Relaxed crystal structures

SrRh12B6 (R-3m), relaxed in r2SCAN:
{"group": "R-3m", "cell": {"a": 10.17, "c": 8.052}, "sites": [["Sr", "3a", 0, 0, 0], ["Rh", "18g", 0.3661, 0, 0.5], ["Rh", "18h", 0.0891, 0.9109, 0.3651], ["B", "18h", 0.1451, 0.8549, 0.6225]]}

CaNi12B6 (R-3m), relaxed in r2SCAN:
{"group": "R-3m", "cell": {"a": 9.448, "c": 7.328}, "sites": [["Ca", "3a", 0, 0, 0], ["Ni", "18g", 0.3689, 0, 0.5], ["Ni", "18h", 0.0897, 0.9103, 0.367], ["B", "18h", 0.1433, 0.8567, 0.6217]]}

BaNi12B6 (R-3m), relaxed in r2SCAN:
{"group": "R-3m", "cell": {"a": 9.627, "c": 7.385}, "sites": [["Ba", "3a", 0, 0, 0], ["Ni", "18g", 0.367, 0, 0.5], ["Ni", "18h", 0.093, 0.907, 0.3738], ["B", "18h", 0.1385, 0.8615, 0.631]]}

TbNi12B6 (R-3m), relaxed in r2SCAN:
{"group": "R-3m", "cell": {"a": 9.418, "c": 7.313}, "sites": [["Tb", "3a", 0, 0, 0], ["Ni", "18g", 0.3694, 0, 0.5], ["Ni", "18h", 0.0889, 0.9111, 0.365], ["B", "18h", 0.1451, 0.8549, 0.6201]]}

BaRu6Rh6Si6 (R-3m), no spin, relaxed in r2SCAN:
{"group": "R-3m", "cell": {"a": 10.976, "c": 8.41}, "sites": [["Ba", "3a", 0, 0, 0], ["Rh", "18g", 0.3667, 0, 0.5], ["Ru", "18h", 0.0864, 0.9136, 0.3688], ["Si", "18h", 0.1462, 0.8538, 0.6166]]}

CaCo12B6 (R-3m), no spin, relaxed in r2SCAN:
{"group": "R-3m", "cell": {"a": 9.297, "c": 7.334}, "sites": [["Ca", "3a", 0, 0, 0], ["Co", "18g", 0.3664, 0, 0.5], ["Co", "18h", 0.0899, 0.9101, 0.3674], ["B", "18h", 0.1472, 0.8528, 0.621]]}

BaNi12Si6 (R-3m), relaxed in r2SCAN:
{"group": "R-3m", "cell": {"a": 10.523, "c": 7.862}, "sites": [["Ba", "3a", 0, 0, 0], ["Ni", "18g", 0.3657, 0, 0.5], ["Ni", "18h", 0.0975, 0.9025, 0.3588], ["Si", "18h", 0.1419, 0.8581, 0.6224]]}

BaCo12Si6 (R-3m), no spin, relaxed in r2SCAN:
{"group": "R-3m", "cell": {"a": 10.477, "c": 7.753}, "sites": [["Ba", "3a", 0, 0, 0], ["Co", "18g", 0.36, 0, 0.5], ["Co", "18h", 0.1006, 0.8994, 0.3617], ["Si", "18h", 0.1412, 0.8588, 0.63]]}
